Relaxed point defects in V4SiC2 (Cmcm)

Each is one defect in a periodic cell, named by the atoms that it adds and removes. Nearby atoms may have rearranged, and its site needn't be the most stable one. Unless it was free, the lattice is the bulk crystal's, which may come from another functional.

One interstitial Be atom (BeC20Si10V40), relaxed in r2SCAN with the lattice free:
71
Lattice="7.5945 -4.9019 -0.0081 7.5945 4.9019 0.0081 0 0.0168 10.3238" pbc="T T T"
V 6.065 0.006 0.002
V 12.166 0.006 0.002
C 4.572 -1.337 0.601
C 7.555 -1.279 0.614
C 10.676 -1.279 0.614
C 6.065 3.565 0.609
C 9.115 3.607 0.592
Be 1.521 0.391 1.024
V 6.077 -2.569 1.102
V 9.115 -2.345 1.121
V 4.56 2.333 1.11
V 7.586 2.308 1.072
V 10.645 2.308 1.072
Si 7.75 -3.864 2.618
V 4.514 -0.784 2.567
V 13.717 -0.784 2.567
V 7.577 -0.735 2.579
V 10.654 -0.735 2.579
Si 2.886 1.038 2.626
Si 6.047 1.071 2.552
Si 9.115 1.102 2.569
Si 12.184 1.071 2.552
V 9.115 3.807 2.658
V 6.087 -2.565 4.014
V 4.549 2.337 4.022
V 9.115 -2.461 4.081
V 7.576 2.283 4.071
V 10.655 2.283 4.071
C 4.553 -1.333 4.509
C 7.57 -1.293 4.523
C 10.661 -1.293 4.523
C 6.083 3.569 4.517
C 9.115 3.526 4.615
V 0.028 0.004 5.162
V 3.014 0.004 5.162
V 6.052 -0.001 5.165
V 9.115 0.012 5.185
V 12.178 -0.001 5.165
C 6.094 -3.562 5.751
C 9.115 -3.552 5.775
C 4.543 1.34 5.759
C 7.583 1.316 5.804
C 10.648 1.316 5.804
V 4.567 -2.323 6.251
V 7.59 -2.305 6.26
V 10.641 -2.305 6.26
V 9.115 2.535 6.294
V 6.069 2.579 6.259
Si 3.043 -1.051 7.693
Si 6.067 -1.059 7.706
Si 9.115 -1.062 7.733
Si 12.163 -1.059 7.706
V 4.561 0.824 7.711
V 7.585 0.78 7.733
V 10.646 0.78 7.733
V 13.67 0.824 7.711
Si 7.593 3.851 7.701
V 1.521 0.84 7.771
V 4.565 -2.331 9.163
V 7.605 -2.3 9.199
V 10.626 -2.3 9.199
V 6.072 2.57 9.171
V 9.115 2.604 9.177
C 6.079 -3.552 9.668
C 7.586 1.341 9.663
C 10.645 1.341 9.663
C 4.557 1.35 9.676
C 9.115 -3.563 9.774
V 3.172 -0.083 10.022
V 7.464 4.819 10.03
V 9.115 0.053 10.264
